Relaxed structures: I4/mmm Sr4As2O(001) on R3m InSe(0001)

3 cells of Sr4As2O(001) on 5 of InSe(0001), with [1-10] along [10-10]; the film is strained by +1.8% and −2.0% in the plane and +0.2% along its normal. The learned potential PET-MAD placed the film on the substrate, for up to three pairs of terminations. DFT then relaxed up to 6 Å on each side of the interface, with the rest of the substrate held and the rest of the film rigid, and the same atoms of each slab alone.

The interface (18 As, 30 In, 9 O, 30 Se and 36 Sr atoms), relaxed in r2SCAN+rVV10:
123
Lattice="0 6.9663 0 -10.055 -3.4832 0 0 0 60.48" pbc="T T F"
Se -10.05 -3.477 6.732
Se -8.039 0.006 6.732
Se -4.017 0.006 6.732
Se -6.028 3.489 6.732
Se -2.006 3.489 6.732
In -10.05 -1.155 8.006
In -6.028 -1.155 8.006
In -8.039 2.328 8.006
In -4.017 2.328 8.006
In -2.006 5.812 8.006
In -6.033 -1.161 10.801
In -8.044 2.322 10.801
In -4.022 2.322 10.801
In 0 2.322 10.801
In -2.011 5.805 10.801
Se -8.044 0 12.072
Se -4.022 0 12.072
Se 0 0 12.072
Se -6.033 3.483 12.072
Se -2.011 3.483 12.072
Se -6.033 -1.161 15.176
Se -8.044 2.322 15.176
Se -4.022 2.322 15.176
Se 0 2.322 15.176
Se -2.011 5.805 15.176
In -8.044 -2.322 16.446
In -6.033 1.161 16.446
In -2.011 1.161 16.446
In -4.022 4.644 16.446
In 0 4.644 16.446
In -8.044 -2.322 19.233
In -6.033 1.161 19.233
In -2.011 1.161 19.233
In -4.022 4.644 19.233
In 0 4.644 19.233
Se -6.033 -1.161 20.504
Se -8.044 2.322 20.504
Se -4.022 2.322 20.504
Se 0 2.322 20.504
Se -2.011 5.805 20.504
Se -8.044 -2.322 23.608
Se -6.033 1.161 23.608
Se -2.011 1.161 23.608
Se -4.022 4.644 23.608
Se 0 4.644 23.608
In -8.041 -0.009 24.894
In -4.022 0.012 24.852
In -6.03 3.482 24.874
In -2.011 3.488 24.866
In -0.005 6.959 24.889
In -4.019 0.016 27.635
In -8.027 -0.031 27.712
In -6.01 3.45 27.673
In -2.01 3.462 27.656
In -0.018 6.932 27.702
Se -8.037 -2.384 28.981
Se -10.05 1.113 29.002
Se -6.027 1.144 29.025
Se -2.013 1.161 29.009
Se -4.014 4.671 28.958
Sr -4.278 -0.461 31.758
Sr -7.62 2.816 31.785
Sr -0.932 2.894 31.789
As -7.623 -0.542 32.376
As -4.277 2.873 32.375
As -0.932 6.398 32.372
Sr -9.296 -2.312 34.536
O -4.277 -0.57 34.515
O -7.629 2.908 34.468
O -0.925 2.91 34.465
Sr -5.951 4.652 34.518
Sr -2.609 4.65 34.532
Sr -9.312 1.172 34.563
Sr -5.953 1.167 34.591
Sr -2.596 1.165 34.578
As -7.629 -0.573 36.789
As -4.277 2.91 36.789
As -0.925 6.393 36.789
Sr -4.277 -0.573 37.4
Sr -7.629 2.91 37.4
Sr -0.925 2.91 37.4
Sr -7.629 -0.573 39.909
Sr -4.277 2.91 39.909
Sr -0.925 6.393 39.909
As -4.277 -0.573 40.52
As -7.629 2.91 40.52
As -0.925 2.91 40.52
Sr -9.304 -2.314 42.74
O -7.629 -0.573 42.74
Sr -9.304 1.169 42.74
Sr -5.953 1.169 42.74
Sr -2.601 1.169 42.74
O -4.277 2.91 42.74
Sr -5.953 4.652 42.74
Sr -2.601 4.652 42.74
O -0.925 6.393 42.74
As -4.277 -0.573 44.96
As -7.629 2.91 44.96
As -0.925 2.91 44.96
Sr -7.629 -0.573 45.571
Sr -4.277 2.91 45.571
Sr -0.925 6.394 45.571
Sr -4.277 -0.573 48.079
Sr -7.629 2.91 48.079
Sr -0.925 2.91 48.079
As -7.629 -0.573 48.69
As -4.277 2.91 48.69
As -0.925 6.393 48.69
Sr -9.305 -2.314 50.935
Sr -9.301 1.17 50.934
Sr -5.954 1.17 50.935
Sr -2.598 1.17 50.934
Sr -5.949 4.653 50.934
Sr -2.602 4.653 50.935
O -4.273 -0.573 51.047
O -7.625 2.91 51.047
O -0.921 2.91 51.047
As -7.624 -0.581 53.132
As -4.273 2.902 53.132
As -0.921 6.385 53.132
Sr -4.277 -0.563 53.663
Sr -7.628 2.92 53.663
Sr -0.925 2.92 53.663

The strained slab of I4/mmm Sr4As2O(001) alone (18 As, 9 O and 36 Sr atoms), relaxed in r2SCAN+rVV10:
63
Lattice="0 6.9663 0 -10.055 -3.4832 0 0 0 35.84" pbc="T T F"
Sr -4.277 -0.556 7.011
Sr -7.631 2.918 7.011
Sr -0.926 2.922 7.011
As -7.63 -0.57 7.519
As -4.278 2.909 7.52
As -0.927 6.395 7.52
O -4.278 -0.568 9.593
O -7.63 2.915 9.593
O -0.927 2.916 9.595
Sr -9.305 -2.309 9.717
Sr -9.306 1.174 9.72
Sr -5.957 1.171 9.719
Sr -2.602 1.173 9.72
Sr -5.952 4.654 9.715
Sr -2.603 4.656 9.717
As -7.631 -0.568 11.979
As -4.279 2.915 11.979
As -0.927 6.399 11.979
Sr -4.279 -0.568 12.59
Sr -7.631 2.915 12.59
Sr -0.927 2.915 12.59
Sr -7.631 -0.568 15.098
Sr -4.279 2.915 15.098
Sr -0.927 6.399 15.098
As -4.279 -0.568 15.709
As -7.631 2.915 15.709
As -0.927 2.915 15.709
Sr -9.307 -2.309 17.93
O -7.631 -0.568 17.93
Sr -9.307 1.174 17.93
Sr -5.955 1.174 17.93
Sr -2.603 1.174 17.93
O -4.279 2.915 17.93
Sr -5.955 4.657 17.93
Sr -2.603 4.657 17.93
O -0.927 6.399 17.93
As -4.279 -0.568 20.15
As -7.631 2.915 20.15
As -0.927 2.915 20.15
Sr -7.631 -0.568 20.761
Sr -4.279 2.915 20.761
Sr -0.927 6.399 20.761
Sr -4.279 -0.568 23.269
Sr -7.631 2.915 23.269
Sr -0.927 2.915 23.269
As -7.631 -0.568 23.88
As -4.279 2.915 23.88
As -0.927 6.399 23.88
Sr -9.307 -2.309 26.125
Sr -9.303 1.175 26.124
Sr -5.956 1.175 26.125
Sr -2.6 1.175 26.124
Sr -5.952 4.658 26.124
Sr -2.604 4.658 26.125
O -4.275 -0.568 26.236
O -7.627 2.915 26.236
O -0.924 2.915 26.236
As -7.627 -0.576 28.322
As -4.275 2.907 28.322
As -0.923 6.39 28.322
Sr -4.279 -0.558 28.853
Sr -7.63 2.925 28.853
Sr -0.927 2.925 28.853
